Relaxed surfaces of LaCu3Ru4O12 (Im-3)

Miller indices refer to the conventional cell with roughly a = 7.5 Å. A slab's termination, or an adsorbate's site, needn't be the most stable one. Unless it was free, the lattice is the bulk crystal's, which may come from another functional.

A (100) slab (9 Cu, 3 La, 36 O and 12 Ru atoms, net moment 8.2 μB), relaxed in RPBE with the first 28 atoms held:
60
Lattice="7.591 0 0 0 7.591 0 0 0 25.7148" pbc="T T F"
Cu 3.753 0 6.547
O 2.338 1.362 6.572
O 4.988 1.496 6.625
La 3.808 3.795 6.589
O 4.988 6.095 6.625
O 2.338 6.229 6.572
Cu 0.838 0 6.848
Cu 0.025 3.795 7.041
O 5.88 3.795 7.637
O 1.746 3.795 7.689
O 7.574 1.363 8.015
O 7.574 6.228 8.015
Ru 5.654 1.837 8.405
Ru 5.654 5.754 8.405
Ru 1.959 1.889 8.497
Ru 1.959 5.702 8.497
O 3.808 2.493 8.879
O 3.808 5.098 8.879
O 2.306 0 9.112
O 5.284 0 9.079
La 0 0 10.365
Cu 3.795 0 10.365
O 1.312 2.319 10.365
O 6.279 2.319 10.365
Cu 0 3.795 10.365
Cu 3.795 3.795 10.365
O 1.312 5.272 10.365
O 6.279 5.272 10.365
O 2.307 0 11.687
O 5.286 0 11.675
O 3.797 2.487 11.845
O 3.797 5.104 11.845
Ru 1.872 1.924 12.264
Ru 5.72 1.926 12.254
Ru 1.872 5.667 12.264
Ru 5.72 5.665 12.254
O 7.59 1.322 12.69
O 7.59 6.269 12.69
O 1.485 3.795 12.957
O 6.105 3.795 12.951
Cu 3.8 0 14.031
O 2.51 1.467 14.118
O 5.089 1.466 14.118
O 2.51 6.124 14.118
O 5.089 6.125 14.118
Cu 0 0 14.196
Cu 0 3.795 14.332
La 3.802 3.795 14.264
O 0.001 1.409 15.593
O 0.001 6.182 15.593
O 1.53 3.795 15.682
O 6.064 3.795 15.671
Ru 1.935 1.759 15.994
Ru 5.658 1.754 15.992
Ru 1.935 5.832 15.994
Ru 5.658 5.837 15.992
O 3.8 2.296 16.412
O 3.8 5.295 16.412
O 2.149 0 16.644
O 5.448 0 16.656

A (100) slab with H2O added as an adsorbate (9 Cu, 2 H, 3 La, 37 O and 12 Ru atoms, net moment 9.7 μB), relaxed in RPBE with the first 32 atoms held:
63
Lattice="7.591 0 0 0 7.591 0 0 0 25.7148" pbc="T T F"
O 5.458 0 6.549
O 2.14 0 6.561
O 3.799 2.294 6.802
O 3.799 5.297 6.802
Ru 1.933 1.755 7.224
Ru 5.661 1.751 7.224
Ru 1.933 5.836 7.224
Ru 5.661 5.84 7.224
O 0.002 1.408 7.628
O 1.536 3.795 7.595
O 6.059 3.795 7.602
O 0.002 6.183 7.628
La 3.8 3.795 8.948
Cu 0.001 0 9.026
Cu 0.001 3.795 8.957
O 2.517 1.463 9.096
O 5.08 1.461 9.092
O 2.517 6.128 9.096
O 5.08 6.13 9.092
Cu 3.799 0 9.156
O 1.477 3.795 10.365
O 6.114 3.795 10.365
O 0 1.312 10.531
O 0 6.279 10.531
Ru 1.898 1.898 10.952
Ru 5.693 1.898 10.952
Ru 1.898 5.693 10.952
Ru 5.693 5.693 10.952
O 3.795 2.484 11.373
O 3.795 5.107 11.373
O 2.319 0 11.538
O 5.272 0 11.538
O 1.341 2.356 12.847
Cu 7.587 3.81 12.832
Cu 3.795 7.584 12.836
O 6.25 2.342 12.854
Cu 3.807 3.803 12.861
O 1.348 5.255 12.855
O 6.25 5.259 12.861
La 7.583 7.583 12.855
O 2.3 0.012 14.127
O 5.287 0.001 14.139
O 3.796 2.49 14.379
O 3.807 5.119 14.376
Ru 1.909 1.879 14.725
Ru 5.682 1.859 14.776
Ru 1.903 5.746 14.791
Ru 5.701 5.741 14.804
O 7.574 1.404 15.068
O 0.006 6.183 15.076
O 1.68 3.801 15.529
O 5.93 3.792 15.568
Cu 0.021 3.664 16.384
O 5.069 1.475 16.632
La 3.797 3.828 16.594
O 2.498 6.115 16.59
O 5.101 6.118 16.617
Cu 3.785 7.564 16.645
O 2.459 1.462 16.661
Cu 0.852 0.958 17.417
H 6.073 0.916 17.557
H 6.579 7.073 17.866
O 6.768 0.401 18.164

A (100) slab with H2O added as an adsorbate (9 Cu, 2 H, 3 La, 37 O and 12 Ru atoms, net moment 8.1 μB), relaxed in RPBE with the first 32 atoms held:
63
Lattice="7.591 0 0 0 7.591 0 0 0 25.7148" pbc="T T F"
O 5.458 0 6.549
O 2.14 0 6.561
O 3.799 2.294 6.802
O 3.799 5.297 6.802
Ru 1.933 1.755 7.224
Ru 5.661 1.751 7.224
Ru 1.933 5.836 7.224
Ru 5.661 5.84 7.224
O 0.002 1.408 7.628
O 1.536 3.795 7.595
O 6.059 3.795 7.602
O 0.002 6.183 7.628
La 3.8 3.795 8.948
Cu 0.001 0 9.026
Cu 0.001 3.795 8.957
O 2.517 1.463 9.096
O 5.08 1.461 9.092
O 2.517 6.128 9.096
O 5.08 6.13 9.092
Cu 3.799 0 9.156
O 1.477 3.795 10.365
O 6.114 3.795 10.365
O 0 1.312 10.531
O 0 6.279 10.531
Ru 1.898 1.898 10.952
Ru 5.693 1.898 10.952
Ru 1.898 5.693 10.952
Ru 5.693 5.693 10.952
O 3.795 2.484 11.373
O 3.795 5.107 11.373
O 2.319 0 11.538
O 5.272 0 11.538
Cu 3.791 0.001 12.821
Cu 3.834 3.79 12.831
O 1.322 5.242 12.844
La 7.562 0.014 12.857
O 1.324 2.338 12.861
O 6.236 2.321 12.889
Cu 7.566 3.789 12.852
O 6.251 5.274 12.882
O 2.302 7.584 14.097
O 5.27 7.59 14.134
O 3.794 2.482 14.328
O 3.812 5.105 14.315
Ru 1.956 1.889 14.72
Ru 1.963 5.687 14.697
Ru 5.614 1.835 14.844
Ru 5.646 5.749 14.8
O 7.556 1.313 15.162
O 7.577 6.181 15.222
O 1.771 3.775 15.533
O 5.856 3.79 15.601
Cu 0.025 3.796 16.075
Cu 0.814 7.549 16.348
O 4.956 1.485 16.595
O 5.012 6.122 16.602
O 2.363 6.173 16.639
O 2.28 1.279 16.681
La 3.803 3.949 16.714
Cu 3.743 7.569 16.677
H 2.319 2.1 18.18
O 2.616 2.792 18.853
H 1.805 3.11 19.279

A (100) slab with H2O added as an adsorbate (9 Cu, 2 H, 3 La, 37 O and 12 Ru atoms, net moment 8 μB), relaxed in RPBE with the first 28 atoms held:
63
Lattice="7.591 0 0 0 7.591 0 0 0 25.7148" pbc="T T F"
Cu 3.753 0 6.547
O 2.338 1.362 6.572
O 4.988 1.496 6.625
La 3.808 3.795 6.589
O 4.988 6.095 6.625
O 2.338 6.229 6.572
Cu 0.838 0 6.848
Cu 0.025 3.795 7.041
O 5.88 3.795 7.637
O 1.746 3.795 7.689
O 7.574 1.363 8.015
O 7.574 6.228 8.015
Ru 5.654 1.837 8.405
Ru 5.654 5.754 8.405
Ru 1.959 1.889 8.497
Ru 1.959 5.702 8.497
O 3.808 2.493 8.879
O 3.808 5.098 8.879
O 2.306 0 9.112
O 5.284 0 9.079
La 0 0 10.365
Cu 3.795 0 10.365
O 1.312 2.319 10.365
O 6.279 2.319 10.365
Cu 0 3.795 10.365
Cu 3.795 3.795 10.365
O 1.312 5.272 10.365
O 6.279 5.272 10.365
O 2.306 0.004 11.688
O 5.283 0.002 11.675
O 3.799 2.485 11.846
O 3.796 5.107 11.841
Ru 5.718 5.668 12.25
Ru 1.873 1.924 12.263
Ru 5.711 1.921 12.252
Ru 1.875 5.671 12.263
O 7.588 1.325 12.689
O 7.59 6.27 12.685
O 1.486 3.799 12.947
O 6.107 3.794 12.928
Cu 3.814 0.013 14.049
O 2.525 1.487 14.124
O 5.129 1.452 14.142
O 2.508 6.146 14.112
O 5.081 6.115 14.11
Cu 7.58 0.011 14.186
La 3.809 3.786 14.262
Cu 7.586 3.802 14.306
O 7.59 1.415 15.602
O 6.054 3.818 15.623
O 7.584 6.207 15.587
O 1.514 3.809 15.667
Ru 1.916 1.772 15.988
Ru 5.673 1.781 16.036
Ru 1.93 5.842 15.985
Ru 5.654 5.847 15.974
O 3.782 2.325 16.436
O 3.789 5.308 16.413
O 2.142 0.013 16.65
O 5.428 7.581 16.689
O 5.909 2.213 18.242
H 5.015 2.608 18.323
H 5.788 1.301 18.573

A (100) slab (9 Cu, 3 La, 36 O and 12 Ru atoms, net moment 9.9 μB), relaxed in RPBE with the first 32 atoms held:
60
Lattice="7.591 0 0 0 7.591 0 0 0 25.7148" pbc="T T F"
O 5.458 0 6.549
O 2.14 0 6.561
O 3.799 2.294 6.802
O 3.799 5.297 6.802
Ru 1.933 1.755 7.224
Ru 5.661 1.751 7.224
Ru 1.933 5.836 7.224
Ru 5.661 5.84 7.224
O 0.002 1.408 7.628
O 1.536 3.795 7.595
O 6.059 3.795 7.602
O 0.002 6.183 7.628
La 3.8 3.795 8.948
Cu 0.001 0 9.026
Cu 0.001 3.795 8.957
O 2.517 1.463 9.096
O 5.08 1.461 9.092
O 2.517 6.128 9.096
O 5.08 6.13 9.092
Cu 3.799 0 9.156
O 1.477 3.795 10.365
O 6.114 3.795 10.365
O 0 1.312 10.531
O 0 6.279 10.531
Ru 1.898 1.898 10.952
Ru 5.693 1.898 10.952
Ru 1.898 5.693 10.952
Ru 5.693 5.693 10.952
O 3.795 2.484 11.373
O 3.795 5.107 11.373
O 2.319 0 11.538
O 5.272 0 11.538
Cu 3.794 0 12.824
Cu 3.821 3.796 12.833
Cu 7.573 3.796 12.847
La 7.568 0.001 12.857
O 1.33 2.348 12.855
O 6.254 2.317 12.881
O 1.33 5.244 12.857
O 6.254 5.276 12.882
O 2.295 0.002 14.091
O 5.267 0.001 14.148
O 3.796 2.494 14.338
O 3.795 5.1 14.338
Ru 1.944 1.887 14.724
Ru 1.943 5.707 14.725
Ru 5.635 1.846 14.81
Ru 5.635 5.748 14.811
O 7.567 1.383 15.203
O 7.566 6.21 15.206
O 1.727 3.797 15.532
O 5.869 3.797 15.576
Cu 0.011 3.792 16.2
Cu 0.798 0.001 16.385
O 2.362 1.374 16.633
O 4.993 1.499 16.602
La 3.793 3.797 16.631
O 4.992 6.096 16.602
O 2.361 6.222 16.632
Cu 3.761 0.002 16.664

A (100) slab with NH3 added as an adsorbate (9 Cu, 3 H, 3 La, 1 N, 36 O and 12 Ru atoms, net moment 7.9 μB), relaxed in RPBE with the first 28 atoms held:
64
Lattice="7.591 0 0 0 7.591 0 0 0 25.7148" pbc="T T F"
Cu 3.753 0 6.547
O 2.338 1.362 6.572
O 4.988 1.496 6.625
La 3.808 3.795 6.589
O 4.988 6.095 6.625
O 2.338 6.229 6.572
Cu 0.838 0 6.848
Cu 0.025 3.795 7.041
O 5.88 3.795 7.637
O 1.746 3.795 7.689
O 7.574 1.363 8.015
O 7.574 6.228 8.015
Ru 5.654 1.837 8.405
Ru 5.654 5.754 8.405
Ru 1.959 1.889 8.497
Ru 1.959 5.702 8.497
O 3.808 2.493 8.879
O 3.808 5.098 8.879
O 2.306 0 9.112
O 5.284 0 9.079
La 0 0 10.365
Cu 3.795 0 10.365
O 1.312 2.319 10.365
O 6.279 2.319 10.365
Cu 0 3.795 10.365
Cu 3.795 3.795 10.365
O 1.312 5.272 10.365
O 6.279 5.272 10.365
O 2.303 7.587 11.686
O 5.283 7.589 11.673
O 3.797 2.484 11.839
O 3.799 5.107 11.844
Ru 1.876 1.92 12.265
Ru 5.72 1.922 12.25
Ru 1.872 5.667 12.265
Ru 5.706 5.674 12.255
O 7.59 1.319 12.687
O 7.586 6.264 12.693
O 1.49 3.792 12.949
O 6.11 3.799 12.926
Cu 3.817 7.575 14.043
O 2.51 1.44 14.108
O 5.08 1.479 14.102
O 2.524 6.107 14.12
O 5.129 6.139 14.138
Cu 7.578 7.57 14.193
La 3.82 3.813 14.264
Cu 7.587 3.789 14.306
O 7.585 1.37 15.588
O 6.059 3.762 15.627
O 0.014 6.166 15.618
O 1.514 3.773 15.672
Ru 1.933 1.745 15.981
Ru 5.649 1.717 15.976
Ru 1.94 5.826 15.996
Ru 5.69 5.794 16.072
O 3.792 2.275 16.413
O 3.779 5.264 16.443
O 5.432 0.003 16.702
O 2.151 7.58 16.667
N 6.101 5.278 18.125
H 6.871 4.61 18.199
H 5.249 4.842 18.489
H 6.314 6.107 18.685
